Relaxed surfaces of HoCaTl2 (P4/mmm)

Miller indices refer to the conventional cell with roughly a = 5.4 Å, c = 3.8 Å. A slab's termination, or an adsorbate's site, needn't be the most stable one. Unless it was free, the lattice is the bulk crystal's, which may come from another functional.

A (100) slab (2 Ca, 2 Ho and 4 Tl atoms), relaxed in RPBE with the first 4 atoms held:
8
Lattice="3.836 0 0 0 5.5451 0 0 0 23.6576" pbc="T T F"
Tl 1.918 0 10.443
Ca 0 2.773 10.443
Ho 0 0 13.215
Tl 1.918 2.773 13.215
Tl 1.918 2.773 7.388
Ho 0 0 7.796
Tl 1.918 0 16.008
Ca 0 2.773 16.074

A (100) slab (2 Ca, 2 Ho and 4 Tl atoms), relaxed in RPBE with the first 4 atoms held:
8
Lattice="3.836 0 0 0 5.5451 0 0 0 23.6576" pbc="T T F"
Tl 1.918 2.773 6.138
Ho 0 0 6.546
Tl 1.918 0 9.193
Ca 0 2.773 9.193
Ho 0 0 11.857
Tl 1.918 2.773 12.055
Tl 1.918 0 14.714
Ca 0 2.773 14.853

A (100) slab with N added as an adsorbate (4 Ca, 4 Ho, 1 N and 8 Tl atoms), relaxed in RPBE with the first 8 atoms held:
17
Lattice="3.836 5.5451 0 -3.836 5.5451 0 0 0 23.6576" pbc="T T F"
Ca 0 2.773 6.334
Ca 0 8.318 6.334
Tl -1.918 5.545 6.4
Tl 1.918 5.545 6.4
Ho 0 0 9.193
Tl -1.918 2.773 9.193
Tl 1.918 2.773 9.193
Ho 0 5.545 9.193
Tl 1.926 5.485 11.881
Ca -0.028 2.742 11.997
Tl -1.92 5.536 11.985
Ca 0.027 8.282 11.987
Tl -1.913 8.052 14.75
Ho 3.709 5.418 14.783
Ho 0.199 5.466 14.772
Tl -1.828 2.897 15.488
N 1.961 6.149 15.642

A (100) slab with N added as an adsorbate (4 Ca, 4 Ho, 1 N and 8 Tl atoms), relaxed in RPBE with the first 8 atoms held:
17
Lattice="3.836 5.5451 0 -3.836 5.5451 0 0 0 23.6576" pbc="T T F"
Ca 0 2.773 6.334
Ca 0 8.318 6.334
Tl -1.918 5.545 6.4
Tl 1.918 5.545 6.4
Ho 0 0 9.193
Tl -1.918 2.773 9.193
Tl 1.918 2.773 9.193
Ho 0 5.545 9.193
Ca 0 2.777 11.858
Tl -1.918 5.55 11.886
Tl 1.918 5.55 11.886
Ca 0 8.322 12.174
N 0 2.779 14.16
Ho 0 0.632 14.527
Ho 0 4.926 14.526
Tl -1.527 8.324 15.498
Tl 1.527 8.324 15.498

A (100) slab (4 Ca, 4 Ho and 8 Tl atoms), relaxed in RPBE with the first 8 atoms held:
16
Lattice="3.836 5.5451 0 -3.836 5.5451 0 0 0 23.6576" pbc="T T F"
Ca 0 2.773 6.334
Ca 0 8.318 6.334
Tl -1.918 5.545 6.4
Tl 1.918 5.545 6.4
Ho 0 0 9.193
Tl -1.918 2.773 9.193
Tl 1.918 2.773 9.193
Ho 0 5.545 9.193
Tl -1.916 5.535 11.919
Tl 1.92 5.534 11.92
Ca -0.001 2.761 11.978
Ca 0.004 8.306 11.978
Ho 0.011 5.524 14.603
Ho 0.011 11.062 14.603
Tl -1.913 8.289 15.011
Tl -1.901 2.747 15.052
